Relaxed point defects in Ag2Te3O8 (P-1)

Each is one defect in a periodic cell, named by the atoms that it adds and removes. Nearby atoms may have rearranged, and its site needn't be the most stable one. Unless it was free, the lattice is the bulk crystal's, which may come from another functional.

One interstitial O atom (Ag12O49Te18, charge -2), loosely relaxed in r2SCAN:
79
Lattice="3.5042 -6.3289 -7.1632 7.1426 -1.59 7.1634 -2.2932 -9.5056 7.1619" pbc="T T T"
O 3.813 -6.131 -5.291
Te 3.763 -7.145 -3.633
O 5.582 -6.817 -3.365
O 3.214 -5.46 -2.796
O 3.659 -8.183 -1.961
O 5.466 -4.782 -1.345
Te 1.479 -12.442 -1.167
O 1.434 -4.461 -1.16
Te 3.441 -4.482 -1.102
O 3.121 -12.793 -0.17
O 5.678 -7.692 -0.221
O 0.53 -2.026 -0.125
O 4.172 -9.975 -0.03
Te 3.85 -7.994 -0.011
O 3.398 -6.043 0.012
O 2.024 -8.354 0.172
O 8.904 -8.396 0.2
O 6.657 -11.528 0.906
Te 0.574 -3.543 1.025
O 2.574 -3.511 1.029
Te 4.09 -11.504 1.113
Ag 0.343 -6.871 1.241
O 5.123 -3.271 1.206
Ag 4.15 -14.797 1.522
Ag 6.704 -6.916 1.542
O 2.271 -11.243 1.647
O 4.063 -7.739 1.925
Te 7.729 -10.251 2.024
Te 3.853 -2.195 2.059
Ag 0.163 -13.595 2.33
Te 0.798 -10.211 2.349
Ag 6.939 -13.519 2.483
Ag 3.757 -5.436 2.502
O 4.634 -10.379 2.74
O 0.806 -2.506 2.683
O 1.388 -6.091 2.996
O 9.089 -9.108 3.295
O 7.523 -6.193 3.44
O 4.808 -13.984 3.502
O 7.521 -11.384 3.522
O 2.248 -9.095 3.458
Te 4.097 -8.748 3.606
O 3.713 -3.364 3.557
O 5.944 -8.376 3.743
O 0.62 -11.369 3.798
O -0.575 -8.424 3.755
O 7.749 -15.022 4.459
O 3.649 -7.091 4.473
Ag 7.763 -4.097 4.52
Ag 5.479 -11.806 4.64
Te 0.92 -6.954 4.587
O -0.63 -5.771 4.61
Ag 1.664 -3.693 4.685
Te 7.31 -7.344 4.943
Te 4.681 -15.085 5.02
O 4.062 -9.784 5.244
Ag 8.197 -10.621 5.472
Ag 4.362 -2.634 5.524
Ag 1.311 -10.453 5.73
O 6.03 -6.262 5.783
O 1.963 -5.686 5.787
O 5.656 -13.695 6.073
Te 3.924 -5.932 6.195
O 6.171 -9.006 6.751
O -0.406 -9.269 6.87
O 7.947 -15.597 7.016
O 5.054 -11.381 7.086
Te -2.229 -9.579 7.079
Te 4.414 -9.491 7.144
O 3.779 -7.578 7.175
O 2.642 -9.954 7.498
Te 5.015 -13.081 7.971
O 6.955 -13.152 8.298
O 5.666 -4.894 8.458
O 4.797 -9.216 9.047
O 5.207 -11.956 9.769
O 2.884 -10.599 10.445
Te 4.736 -10.325 10.667
O 4.654 -11.415 12.303

One interstitial O atom (Ag12O49Te18, charge -4), loosely relaxed in r2SCAN:
79
Lattice="3.5042 -6.3289 -7.1632 7.1426 -1.59 7.1634 -2.2932 -9.5056 7.1619" pbc="T T T"
O 3.678 -6.071 -5.211
Te 3.662 -7.129 -3.563
O 5.528 -6.856 -3.462
O 3.193 -5.508 -2.68
Ag 1.215 -2.305 -2.327
O 3.673 -8.188 -1.926
O 2.894 -12.632 -1.116
Te 3.777 -4.315 -0.954
O 1.16 -4.211 -1.036
O 5.737 -7.512 -0.263
O 4.484 -9.822 -0.032
Te 3.934 -7.9 -0.009
Te 10.577 -7.924 0.028
O 3.474 -5.985 -0.003
O 0.498 -1.912 0.071
O 2.131 -8.289 0.266
O 8.769 -8.348 0.319
O 4.694 -3.708 0.725
Te 4.37 -11.406 1.012
Te 0.383 -3.538 1.048
O 6.431 -11.479 1.165
O 2.394 -11.109 1.247
O 2.315 -3.661 1.244
Ag 4.051 -14.816 1.513
Ag 6.919 -6.94 1.537
Ag 0.118 -6.9 1.606
O 4.194 -7.685 1.922
Te 3.881 -2.52 2.094
Te 0.921 -10.303 2.192
Te 7.604 -10.166 2.209
Ag 2.77 -5.691 2.408
Ag 6.901 -13.415 2.514
Ag 0.23 -13.538 2.571
O 4.622 -10.414 2.719
O 0.578 -2.516 2.771
O 4.774 -14.066 3.399
O 8.964 -9.064 3.407
O 2.341 -9.034 3.426
O 7.501 -6.034 3.494
O 1.127 -11.503 3.629
Te 4.163 -8.702 3.582
O 0.749 -6.095 3.568
O 3.617 -3.601 3.615
O 7.414 -11.293 3.712
O 5.973 -8.351 3.766
O -0.568 -8.368 3.948
O 7.921 -14.739 4.41
O 3.63 -6.952 4.369
Ag 1.404 -3.932 4.6
Ag 5.189 -11.941 4.699
Te 4.69 -15.303 4.83
Te 0.647 -7.297 5.038
Te 7.374 -7.119 5.036
O 4.194 -9.77 5.246
O 3.227 -13.894 5.561
Ag 1.707 -10.66 5.563
Ag 4.248 -2.669 5.578
Ag 8.086 -10.487 5.658
O 5.858 -6.272 5.777
O 5.948 -13.844 5.862
Te 3.873 -5.957 6.047
O 1.898 -5.767 6.002
Te 7.889 -13.853 6.162
O 6.242 -9.01 6.84
O -0.55 -9.111 6.943
O 3.694 -7.58 7.023
O 7.731 -15.527 7.121
Te 4.443 -9.431 7.194
O 5.088 -11.359 7.387
O 2.678 -10.025 7.416
O 7.079 -13.228 8.173
Te 4.92 -12.915 8.507
O 5.438 -4.835 8.502
O 4.677 -8.934 8.997
O 3.515 -12.139 9.673
O 5.885 -12.224 9.994
Te 4.589 -10.205 10.814
O 2.42 -10.182 11.025
O 4.544 -11.393 12.482

One interstitial O atom (Ag12O49Te18, charge +1, atomic moments summing to 1 μB), loosely relaxed in r2SCAN:
79
Lattice="3.5042 -6.3289 -7.1632 7.1426 -1.59 7.1634 -2.2932 -9.5056 7.1619" pbc="T T T"
O 3.742 -6.018 -5.215
Te 3.761 -7.138 -3.621
O 5.571 -6.748 -3.42
O 3.177 -5.469 -2.683
O 3.769 -8.201 -1.993
O 2.73 -12.597 -1.318
Te 3.579 -4.473 -1.065
O 1.223 -4.08 -1.077
O 5.779 -7.462 -0.282
O 4.597 -9.867 -0.079
Te 1.213 -15.738 0.009
Te 3.999 -7.951 -0.034
O 3.413 -6.014 0.026
O 0.748 -1.726 -0.049
O 2.218 -8.435 0.172
O 8.89 -8.391 0.238
Te 0.598 -3.394 0.834
Te 4.473 -11.398 1.049
O 2.537 -3.519 1.021
O 6.586 -11.514 1.053
O 0.529 -5.19 1.172
O 2.426 -11.184 1.273
O 5.089 -3.298 1.401
Ag 4.08 -14.705 1.583
Ag 6.845 -6.885 1.564
O 4.216 -7.709 1.906
Te 7.857 -10.222 2.035
Ag -0.298 -6.885 1.961
Te 1.062 -10.163 2.106
Te 3.702 -2.296 2.243
Ag 6.881 -13.456 2.473
Ag 0.187 -13.44 2.504
Ag 2.865 -5.605 2.468
O 0.73 -2.505 2.613
O 4.798 -10.4 2.701
O 9.081 -9.079 3.338
O 2.421 -9.161 3.392
O 4.779 -13.977 3.516
O 7.731 -11.395 3.5
O 7.546 -6.097 3.506
O 0.848 -11.344 3.563
Te 4.23 -8.726 3.559
O -0.782 -8.279 3.627
O 0.817 -6.207 3.635
O 6.061 -8.337 3.744
O 3.426 -3.474 3.674
O 3.607 -7.083 4.408
O 7.532 -14.963 4.469
Ag 1.147 -4.08 4.532
Ag 8.17 -3.885 4.597
Ag 5.599 -11.802 4.666
Te 4.649 -15.127 4.984
Te 7.326 -7.192 5.009
Te 0.606 -7.348 5.143
O 4.308 -9.76 5.212
Ag 1.592 -10.686 5.476
Ag 8.391 -10.672 5.477
Ag 4.211 -2.693 5.629
O 5.868 -6.263 5.742
O 3.237 -14.131 5.841
O 5.787 -13.788 6.022
Te 7.841 -13.908 6.126
Te 3.892 -6.062 6.053
O 1.803 -6.05 6.084
O -0.527 -8.847 6.941
O 4.835 -11.456 7.112
O 7.667 -15.464 7.215
Te 4.304 -9.534 7.153
O 6.117 -9.11 7.186
O 3.813 -7.608 7.17
O 2.5 -9.962 7.275
Te 4.835 -12.977 8.236
O 6.94 -13.01 8.217
O 5.755 -4.861 8.226
O 4.309 -9.32 9.127
O 5.105 -11.977 9.886
O 2.721 -10.799 10.743
Te 4.527 -10.314 10.766
O 4.715 -11.292 12.398

One interstitial O atom (Ag12O49Te18, charge -3, atomic moments summing to 0.9 μB), loosely relaxed in r2SCAN:
79
Lattice="3.5042 -6.3289 -7.1632 7.1426 -1.59 7.1634 -2.2932 -9.5056 7.1619" pbc="T T T"
O 3.671 -6.073 -5.218
Te 3.679 -7.132 -3.561
O 5.536 -6.851 -3.465
O 3.208 -5.508 -2.663
Ag 1.203 -2.317 -2.358
O 3.69 -8.201 -1.927
O 2.873 -12.592 -1.128
O 1.218 -4.23 -1.072
Te 3.747 -4.347 -0.942
O 5.744 -7.5 -0.264
O 4.508 -9.831 -0.032
Te 3.946 -7.911 -0.008
Te 10.568 -7.929 0.016
O 3.467 -5.99 0.021
O 0.493 -1.916 0.06
O 2.144 -8.303 0.266
O 8.762 -8.35 0.292
O 4.711 -3.698 0.75
Te 4.37 -11.41 1.023
Te 0.373 -3.535 1.054
O 6.429 -11.495 1.178
O 2.386 -11.107 1.235
O 2.324 -3.659 1.221
Ag 4.038 -14.839 1.521
Ag 6.921 -6.946 1.538
Ag 0.062 -6.856 1.629
O 4.2 -7.694 1.926
Te 3.848 -2.499 2.045
Te 0.947 -10.261 2.183
Te 7.601 -10.164 2.211
Ag 2.805 -5.688 2.435
Ag 6.916 -13.422 2.519
Ag 0.255 -13.527 2.58
O 4.62 -10.429 2.724
O 0.591 -2.531 2.765
O 4.76 -14.058 3.412
O 8.982 -9.063 3.4
O 2.344 -9.042 3.425
O 7.503 -6.051 3.486
O 1.099 -11.484 3.606
Te 4.167 -8.714 3.585
O 0.745 -6.069 3.558
O 3.687 -3.592 3.567
O 7.437 -11.288 3.718
O 5.977 -8.373 3.778
O -0.638 -8.329 3.929
O 7.925 -14.697 4.38
O 3.643 -6.99 4.408
Ag 1.482 -3.927 4.612
Ag 5.239 -11.931 4.672
Te 4.664 -15.23 4.884
Te 0.613 -7.269 5.023
Te 7.389 -7.131 5.032
O 4.194 -9.787 5.243
Ag 1.658 -10.666 5.543
O 3.241 -13.952 5.614
Ag 4.229 -2.669 5.554
Ag 8.128 -10.487 5.65
O 5.883 -6.266 5.795
O 5.906 -13.878 5.872
O 1.894 -5.823 6.003
Te 7.898 -13.866 6.13
Te 3.886 -5.999 6.086
O -0.565 -9.098 6.925
O 6.201 -9.015 6.915
O 7.723 -15.526 7.102
O 3.73 -7.601 7.111
Te 4.407 -9.488 7.185
O 5.074 -11.392 7.298
O 2.628 -10.039 7.384
O 7.036 -13.196 8.203
Te 4.948 -12.881 8.51
O 5.443 -4.834 8.509
O 4.585 -9.124 9.062
O 3.534 -11.918 9.586
O 5.847 -12.107 10.011
Te 4.514 -10.224 10.824
O 2.549 -10.137 11.07
O 4.541 -11.428 12.454

Ag in place of one Te atom (Ag13O48Te17, charge +1), loosely relaxed in r2SCAN:
78
Lattice="3.5042 -6.3289 -7.1632 7.1426 -1.59 7.1634 -2.2932 -9.5056 7.1619" pbc="T T T"
O 3.773 -6.209 -5.21
Te 3.803 -7.176 -3.562
O 5.634 -6.787 -3.368
O 3.236 -5.492 -2.743
O 3.838 -8.24 -1.921
O 2.783 -12.307 -1.168
O 1.45 -4.36 -1.178
Te 3.5 -4.486 -1.094
O 5.769 -7.417 -0.167
Te 10.574 -7.964 -0.001
Te 3.984 -7.938 0.004
O 3.364 -6.049 -0.007
O 0.649 -1.959 -0.045
O 4.634 -9.817 0.061
O 8.865 -8.73 0.243
O 2.203 -8.471 0.188
Te 0.516 -3.508 1.047
Te 4.393 -11.391 1.095
O 2.579 -3.659 1.121
O 6.517 -11.613 1.263
O 5.175 -3.243 1.251
O 2.435 -11.168 1.484
Ag 3.958 -14.832 1.568
Ag -0.02 -6.763 1.654
Ag 6.598 -6.809 1.709
O 4.127 -7.645 1.944
Ag 9.23 -5.832 2.146
Te 3.782 -2.285 2.112
Te 0.995 -10.178 2.209
Te 7.749 -10.232 2.208
Ag 2.832 -5.575 2.502
Ag 7.088 -13.418 2.601
O 0.829 -2.527 2.726
O 4.715 -10.391 2.779
O 4.765 -13.996 3.413
O 9.111 -9.186 3.479
O 2.339 -9.05 3.482
O 7.51 -6.082 3.529
Te 4.164 -8.674 3.601
O 0.716 -6.037 3.555
O 3.653 -3.434 3.611
O 7.505 -11.359 3.741
O 0.746 -11.277 3.715
O 5.995 -8.278 3.721
O -0.72 -8.32 3.855
O 7.58 -14.836 4.246
O 3.684 -6.966 4.443
Ag 5.153 -11.918 4.542
Ag 8.054 -3.965 4.586
Ag 1.551 -3.963 4.663
Te 4.692 -15.093 4.962
Te 7.35 -7.26 5.052
Te 0.488 -7.124 5.1
O 4.224 -9.715 5.227
Ag 8.432 -10.754 5.547
Ag 4.396 -2.771 5.518
Ag 1.529 -10.454 5.587
O 3.265 -14.155 5.781
O 5.999 -6.216 5.844
O 5.786 -13.54 5.886
O 1.9 -5.849 6.04
Ag 7.837 -13.819 6.12
Te 3.913 -6.002 6.137
O -0.559 -9.057 6.892
O 6.214 -8.939 6.92
O 5.036 -11.332 7.088
Te 4.425 -9.458 7.152
O 3.797 -7.578 7.187
O 7.605 -15.726 7.3
O 2.635 -9.942 7.388
Te 4.937 -12.909 8.138
O 7.009 -13.016 8.192
O 5.619 -4.975 8.63
O 4.706 -9.236 9.057
O 5.171 -11.915 9.831
O 2.772 -10.637 10.474
Te 4.588 -10.24 10.746
O 4.518 -11.353 12.365

Ag in place of one Te atom (Ag13O48Te17, charge -1, atomic moments summing to 1.9 μB), loosely relaxed in r2SCAN:
78
Lattice="3.5042 -6.3289 -7.1632 7.1426 -1.59 7.1634 -2.2932 -9.5056 7.1619" pbc="T T T"
O 3.756 -6.186 -5.21
Te 3.784 -7.177 -3.576
O 5.603 -6.817 -3.366
O 3.231 -5.481 -2.741
O 3.764 -8.226 -1.925
O 2.848 -12.304 -1.163
O 1.454 -4.33 -1.196
Te 3.504 -4.466 -1.087
O 5.773 -7.459 -0.243
O 4.614 -9.833 0.031
Te 3.991 -7.932 0.001
Te 10.503 -7.923 0.01
O 3.364 -6.041 -0.011
O 0.613 -1.92 -0.039
O 2.206 -8.452 0.226
O 8.8 -8.694 0.296
Te 0.501 -3.488 1.022
Te 4.388 -11.405 1.076
O 2.542 -3.651 1.095
O 5.141 -3.252 1.228
O 6.497 -11.607 1.265
O 2.407 -11.142 1.451
Ag 6.888 -6.877 1.533
Ag 3.949 -14.819 1.556
Ag 0.062 -6.792 1.602
O 4.171 -7.645 1.932
Te 3.772 -2.294 2.114
Te 7.738 -10.248 2.214
Te 0.996 -10.139 2.228
Ag 0.172 -13.496 2.363
Ag 2.819 -5.594 2.482
Ag 7.086 -13.447 2.617
O 4.696 -10.382 2.746
O 0.782 -2.548 2.723
O 4.772 -14.001 3.427
O 9.089 -9.162 3.45
O 2.357 -9.01 3.446
O 7.559 -6.095 3.471
Te 4.19 -8.667 3.587
O 0.724 -6.063 3.552
O 3.63 -3.461 3.59
O 7.529 -11.384 3.743
O 0.788 -11.296 3.698
O 6.022 -8.33 3.731
O -0.745 -8.342 3.894
O 7.53 -14.894 4.273
O 3.72 -6.954 4.427
Ag 5.204 -11.87 4.578
Ag 8.035 -3.925 4.623
Ag 1.524 -3.955 4.671
Te 4.718 -15.075 4.981
Te 7.383 -7.228 4.974
Te 0.507 -7.14 5.092
O 4.196 -9.704 5.221
Ag 8.389 -10.763 5.593
Ag 1.548 -10.542 5.619
Ag 4.269 -2.77 5.565
O 3.234 -14.185 5.772
O 6.023 -6.214 5.81
O 5.715 -13.608 5.988
O 1.939 -5.883 6.041
Te 3.943 -6.009 6.126
Ag 7.871 -13.818 6.179
O -0.646 -8.985 6.884
O 6.227 -8.983 6.891
O 5.026 -11.352 7.111
Te 4.438 -9.468 7.153
O 3.837 -7.578 7.191
O 7.466 -15.709 7.307
O 2.647 -9.939 7.398
Te 4.951 -12.947 8.143
O 6.982 -12.983 8.25
O 5.586 -4.983 8.6
O 4.713 -9.257 9.061
O 5.14 -11.932 9.862
O 2.752 -10.655 10.44
Te 4.565 -10.259 10.748
O 4.448 -11.345 12.381

Ag in place of one Te atom (Ag13O48Te17, charge -3), loosely relaxed in r2SCAN:
78
Lattice="3.5042 -6.3289 -7.1632 7.1426 -1.59 7.1634 -2.2932 -9.5056 7.1619" pbc="T T T"
O 3.87 -6.202 -5.228
Te 3.789 -7.173 -3.593
O 5.598 -6.888 -3.316
O 3.233 -5.461 -2.763
O 3.649 -8.191 -1.92
O 2.976 -12.264 -1.166
O 1.455 -4.333 -1.221
Te 3.533 -4.456 -1.106
O 5.753 -7.516 -0.275
O 4.512 -9.845 -0.017
Te 3.963 -7.924 0.001
Te 10.558 -7.882 -0.001
O 3.377 -6.02 -0.005
O 0.605 -1.932 -0.043
O 8.821 -8.618 0.293
O 2.178 -8.385 0.298
Te 0.481 -3.497 1.003
Te 4.375 -11.402 1.054
O 2.494 -3.675 1.109
O 6.476 -11.502 1.159
O 5.078 -3.266 1.209
O 2.38 -11.15 1.465
Ag 7.013 -6.955 1.451
Ag 4.044 -14.831 1.559
Ag 0.083 -6.829 1.581
O 4.235 -7.658 1.932
Te 7.727 -10.176 2.135
Te 3.731 -2.313 2.127
Te 0.98 -10.134 2.245
Ag 0.194 -13.512 2.344
Ag 2.876 -5.613 2.49
Ag 7.064 -13.433 2.647
O 4.689 -10.386 2.727
O 0.715 -2.588 2.734
O 9.094 -9.069 3.346
O 2.368 -8.991 3.426
O 7.551 -6.118 3.444
O 4.749 -13.954 3.485
O 0.754 -6.064 3.512
Te 4.206 -8.687 3.589
O 3.586 -3.495 3.601
O 0.781 -11.269 3.726
O 7.58 -11.287 3.654
O 6.039 -8.385 3.766
O -0.793 -8.266 3.91
O 7.364 -15.019 4.37
O 3.772 -6.965 4.421
Ag 8.012 -3.937 4.594
Ag 5.572 -11.77 4.722
Ag 1.435 -3.947 4.67
Te 4.765 -15.032 5.023
Te 7.417 -7.239 4.956
Te 0.539 -7.137 5.066
O 4.16 -9.711 5.235
Ag 4.269 -2.742 5.563
Ag 8.264 -10.71 5.663
Ag 1.391 -10.424 5.681
O 3.181 -14.248 5.788
O 6.055 -6.244 5.803
O 2.006 -5.887 5.994
O 5.602 -13.624 6.129
Te 3.966 -5.985 6.121
Ag 7.948 -13.557 6.177
O -0.553 -9.061 6.85
O 6.21 -9.023 6.891
O 4.953 -11.36 7.13
Te 4.41 -9.463 7.174
O 3.874 -7.548 7.202
O 7.642 -15.659 7.286
O 2.609 -9.877 7.424
Te 4.943 -12.977 8.145
O 6.932 -12.961 8.309
O 5.555 -4.931 8.505
O 4.69 -9.255 9.071
O 5.122 -11.9 9.878
O 2.709 -10.744 10.443
Te 4.513 -10.257 10.77
O 4.476 -11.384 12.386

Ag in place of one Te atom (Ag13O48Te17, charge -5), loosely relaxed in r2SCAN:
78
Lattice="3.5042 -6.3289 -7.1632 7.1426 -1.59 7.1634 -2.2932 -9.5056 7.1619" pbc="T T T"
O 3.86 -6.261 -5.253
Te 3.766 -7.192 -3.593
O 5.582 -6.871 -3.356
O 3.225 -5.405 -2.883
O 3.676 -8.194 -1.91
O 2.927 -11.99 -1.562
O 1.442 -4.243 -1.282
Te 3.472 -4.388 -1.222
O 5.849 -7.46 -0.483
O 3.273 -5.973 -0.211
O 0.565 -1.924 -0.076
Te 10.562 -7.883 -0.009
Te 4.077 -7.788 0.053
O 8.802 -8.571 0.266
O 4.72 -9.695 0.351
O 2.318 -8.351 0.372
Te 0.502 -3.507 0.956
O 2.477 -3.608 1.055
O 6.517 -11.601 1.169
Te 4.408 -11.403 1.213
O 5.045 -3.294 1.245
Ag 7.116 -7.009 1.373
Ag 4.059 -14.823 1.547
Ag 0.08 -6.862 1.509
O 2.428 -11.017 1.571
O 4.476 -7.185 1.785
Te 3.742 -2.288 2.115
Te 7.717 -10.257 2.179
Ag 0.244 -13.459 2.362
Te 0.985 -10.052 2.411
Ag 3.031 -5.536 2.456
Ag 6.992 -13.49 2.652
O 0.696 -2.59 2.712
O 4.776 -10.891 2.97
O 0.904 -6.092 3.34
O 9.075 -9.084 3.357
O 7.519 -6.196 3.424
O 4.751 -14.021 3.486
Te 4.192 -8.717 3.602
O 3.508 -3.463 3.595
O 0.673 -11.402 3.7
O 7.713 -11.375 3.69
O 1.988 -9.077 3.755
O 6.101 -8.471 3.883
O -0.806 -8.201 3.859
O 7.355 -15.04 4.408
O 3.791 -6.991 4.458
Ag 7.853 -3.988 4.501
Ag 1.387 -3.877 4.747
Ag 5.734 -11.849 4.848
Te 7.384 -7.314 4.936
Te 4.684 -15.103 5.018
Te 0.533 -7.009 4.96
O 4.104 -9.726 5.279
Ag 4.213 -2.734 5.56
O 3.134 -14.24 5.724
Ag 8.443 -10.788 5.723
Ag 1.188 -10.396 5.731
O 6.066 -6.292 5.828
O 2.028 -5.779 5.903
Te 3.961 -6.007 6.123
O 5.543 -13.714 6.185
Ag 7.975 -13.549 6.245
O -0.543 -9.061 6.857
O 6.156 -9.069 6.917
O 4.887 -11.405 7.113
Te 4.348 -9.498 7.171
O 3.806 -7.576 7.2
O 7.698 -15.644 7.31
O 2.55 -9.907 7.476
Te 4.998 -13.04 8.106
O 6.91 -12.98 8.225
O 5.563 -4.909 8.467
O 4.611 -9.255 9.076
O 5.119 -11.874 9.885
O 2.7 -10.777 10.5
Te 4.512 -10.253 10.766
O 4.508 -11.372 12.389

Ag in place of one Te atom (Ag13O48Te17, charge -2, atomic moments summing to 1 μB), loosely relaxed in r2SCAN:
78
Lattice="3.5042 -6.3289 -7.1632 7.1426 -1.59 7.1634 -2.2932 -9.5056 7.1619" pbc="T T T"
O 3.87 -6.198 -5.229
Te 3.812 -7.167 -3.592
O 5.627 -6.867 -3.325
O 3.286 -5.446 -2.765
O 3.706 -8.197 -1.928
O 2.842 -12.275 -1.21
O 1.467 -4.343 -1.204
Te 3.551 -4.462 -1.103
O 5.765 -7.509 -0.247
O 4.522 -9.844 -0.002
Te 3.971 -7.929 -0.002
Te 10.56 -7.904 0.004
O 3.396 -6.026 -0.015
O 0.635 -1.928 -0.046
O 2.176 -8.397 0.247
O 8.838 -8.649 0.295
Te 0.497 -3.493 1.004
Te 4.396 -11.386 1.095
O 2.519 -3.675 1.109
O 6.481 -11.482 1.173
O 5.11 -3.269 1.243
Ag 4.038 -14.817 1.531
O 2.392 -11.139 1.462
Ag 6.917 -6.907 1.512
Ag 0.051 -6.797 1.594
O 4.178 -7.655 1.935
Te 3.738 -2.318 2.132
Te 7.755 -10.17 2.158
Te 0.985 -10.14 2.242
Ag 0.153 -13.527 2.353
Ag 2.848 -5.609 2.485
Ag 7.053 -13.426 2.604
O 0.746 -2.57 2.725
O 4.69 -10.374 2.752
O 9.113 -9.069 3.38
O 4.765 -13.964 3.452
O 2.349 -8.997 3.451
O 0.73 -6.059 3.532
O 7.543 -6.099 3.472
Te 4.183 -8.668 3.598
O 3.592 -3.489 3.61
O 0.775 -11.272 3.723
O 7.586 -11.303 3.67
O 6.012 -8.342 3.754
O -0.79 -8.285 3.879
O 7.385 -14.998 4.329
O 3.725 -6.953 4.433
Ag 8.025 -3.944 4.613
Ag 5.512 -11.755 4.693
Ag 1.468 -3.946 4.675
Te 4.767 -15.04 4.986
Te 7.386 -7.223 4.981
Te 0.498 -7.139 5.071
O 4.168 -9.702 5.236
Ag 8.346 -10.727 5.608
Ag 4.268 -2.737 5.573
Ag 1.438 -10.472 5.665
O 3.258 -14.189 5.814
O 6.028 -6.215 5.824
O 5.736 -13.614 6.046
O 1.928 -5.893 6.03
Ag 7.89 -13.756 6.129
Te 3.924 -5.989 6.132
O -0.571 -9.032 6.837
O 6.195 -8.993 6.904
O 4.972 -11.361 7.119
Te 4.404 -9.463 7.17
O 3.835 -7.553 7.208
O 7.598 -15.691 7.305
O 2.608 -9.905 7.418
Te 4.946 -12.957 8.156
O 6.957 -12.969 8.285
O 5.569 -4.93 8.519
O 4.68 -9.275 9.071
O 5.127 -11.929 9.869
O 2.72 -10.731 10.461
Te 4.524 -10.272 10.76
O 4.482 -11.378 12.38

Ag in place of one O atom (Ag13O47Te18, charge +1), loosely relaxed in r2SCAN:
78
Lattice="3.5042 -6.3289 -7.1632 7.1426 -1.59 7.1634 -2.2932 -9.5056 7.1619" pbc="T T T"
O 3.983 -6.016 -5.282
Te 3.865 -7.128 -3.526
O 3.265 -5.24 -2.759
O 3.464 -8.262 -1.848
O 2.837 -12.603 -1.35
O 1.392 -4.336 -1.14
Te 3.396 -4.427 -1.018
O 5.641 -7.452 -0.336
O 4.559 -9.865 -0.018
Te 3.872 -7.969 0.007
O 3.265 -6.057 -0.007
O 0.667 -1.94 0.033
O 8.969 -8.36 0.325
O 2.119 -8.462 0.432
Te 4.579 -11.445 1.016
Te 0.461 -3.527 1.1
O 6.534 -11.51 1.175
O 2.54 -3.657 1.239
O 2.33 -11.357 1.358
Ag 0.226 -6.951 1.519
Ag 6.678 -6.87 1.529
O 5.096 -3.29 1.459
O 4.259 -7.726 1.945
Te 0.987 -10.277 2.15
Te 7.813 -10.11 2.215
Ag 9.312 -5.771 2.309
Te 3.695 -2.366 2.309
Ag 7.011 -13.444 2.546
Ag 2.969 -5.634 2.516
O 4.673 -10.488 2.751
O 0.692 -2.635 2.784
Ag 2.57 -13.141 2.86
O 9.168 -8.931 3.294
O 2.34 -9.121 3.375
O 4.569 -14.136 3.469
O 0.847 -6.164 3.508
O 7.389 -6.107 3.497
O 0.878 -11.462 3.632
Te 4.168 -8.788 3.58
O 7.649 -11.279 3.681
O -0.67 -8.431 3.785
O 6 -8.447 3.821
O 3.544 -3.449 3.829
O 7.704 -14.907 4.384
O 3.653 -7.084 4.45
Ag 5.528 -11.852 4.657
Ag 1.272 -4.03 4.69
Ag 8.172 -3.957 4.695
Te 0.687 -7.338 4.96
Te 7.335 -7.274 4.972
Te 4.615 -15.092 5.091
O 4.118 -9.805 5.236
Ag 1.439 -10.628 5.628
Ag 8.11 -10.516 5.719
Ag 4.356 -2.683 5.722
O 3.246 -14.123 5.923
O 5.846 -13.88 5.914
O 5.972 -6.32 5.86
Te 8.028 -13.973 6.073
Te 3.956 -6.089 6.103
O 1.875 -5.999 6.096
O -0.403 -9.093 6.75
O 6.207 -9.14 6.879
O 7.856 -15.51 7.143
O 4.919 -11.479 7.128
Te 4.41 -9.553 7.161
Te -2.171 -9.525 7.181
O 3.86 -7.628 7.23
O 2.607 -9.986 7.432
O 6.859 -13.141 8.292
Te 4.824 -13.007 8.256
Ag 1.017 -8.662 8.507
O 5.58 -4.847 8.466
O 4.693 -9.329 9.093
O 5.129 -12.041 9.918
O 2.789 -10.616 10.568
Te 4.63 -10.335 10.757
O 4.584 -11.358 12.405

Ag in place of one O atom (Ag13O47Te18, charge -1), loosely relaxed in r2SCAN:
78
Lattice="3.5042 -6.3289 -7.1632 7.1426 -1.59 7.1634 -2.2932 -9.5056 7.1619" pbc="T T T"
O 3.818 -6.108 -5.268
Te 3.731 -7.172 -3.634
O 5.556 -6.843 -3.373
O 3.23 -5.464 -2.746
O 3.644 -8.192 -1.964
O 2.784 -12.57 -1.426
Te 3.524 -4.481 -1.085
O 1.415 -4.335 -1.145
O 5.7 -7.531 -0.289
O 0.649 -1.89 -0.137
O 4.456 -9.862 -0.022
Te 3.905 -7.955 -0.006
O 3.392 -6.023 0.022
O 8.902 -8.418 0.25
O 2.117 -8.35 0.272
Te 0.603 -3.515 0.863
Te 4.384 -11.413 1.06
O 2.516 -3.686 1.087
O 6.422 -11.469 1.172
O 2.345 -11.206 1.303
O 5.088 -3.32 1.374
Ag 0.188 -6.984 1.473
Ag 6.78 -6.924 1.519
O 4.213 -7.736 1.948
Te 0.951 -10.273 2.18
Te 7.699 -10.224 2.185
Te 3.77 -2.253 2.247
Ag 6.863 -13.589 2.393
Ag 0.143 -13.57 2.451
Ag 3.028 -5.576 2.512
O 0.727 -2.51 2.638
O 4.614 -10.469 2.777
O 9.042 -9.053 3.323
O 2.307 -9.079 3.401
O 0.765 -6.2 3.447
O 4.732 -14.025 3.471
O 7.483 -6.16 3.454
O 0.85 -11.457 3.636
Te 4.128 -8.74 3.626
O 7.652 -11.44 3.66
O 3.521 -3.467 3.678
O 5.972 -8.433 3.81
O -0.536 -8.517 3.896
O 7.65 -14.792 4.37
O 3.651 -7.007 4.429
Ag 8.067 -3.998 4.628
Ag 1.39 -3.927 4.634
Ag 5.282 -11.889 4.697
Te 4.621 -15.204 4.934
Te 0.623 -7.361 4.991
Te 7.303 -7.274 4.969
O 4.115 -9.743 5.304
Ag 1.465 -10.716 5.581
Ag 4.299 -2.689 5.598
Ag 7.714 -10.491 5.713
O 3.25 -14.229 5.823
O 5.978 -6.245 5.801
O 5.815 -13.88 5.995
O 1.876 -5.793 5.979
Te 7.828 -13.907 6.094
Te 3.854 -5.951 6.102
O -0.511 -8.989 6.835
O 6.296 -9.14 6.858
O 4.883 -11.558 7.123
Te -2.275 -9.476 7.112
O 7.751 -15.502 7.154
O 3.767 -7.484 7.201
Te 4.348 -9.537 7.274
O 2.404 -10.014 7.355
Te 4.82 -13.091 8.24
O 6.916 -13.149 8.274
O 5.517 -4.928 8.525
Ag 0.991 -8.652 8.569
O 5.106 -12.212 9.939
Ag 6.039 -6.473 10.394
O 2.657 -10.7 10.568
Te 4.652 -10.309 10.646
O 4.519 -11.255 12.333
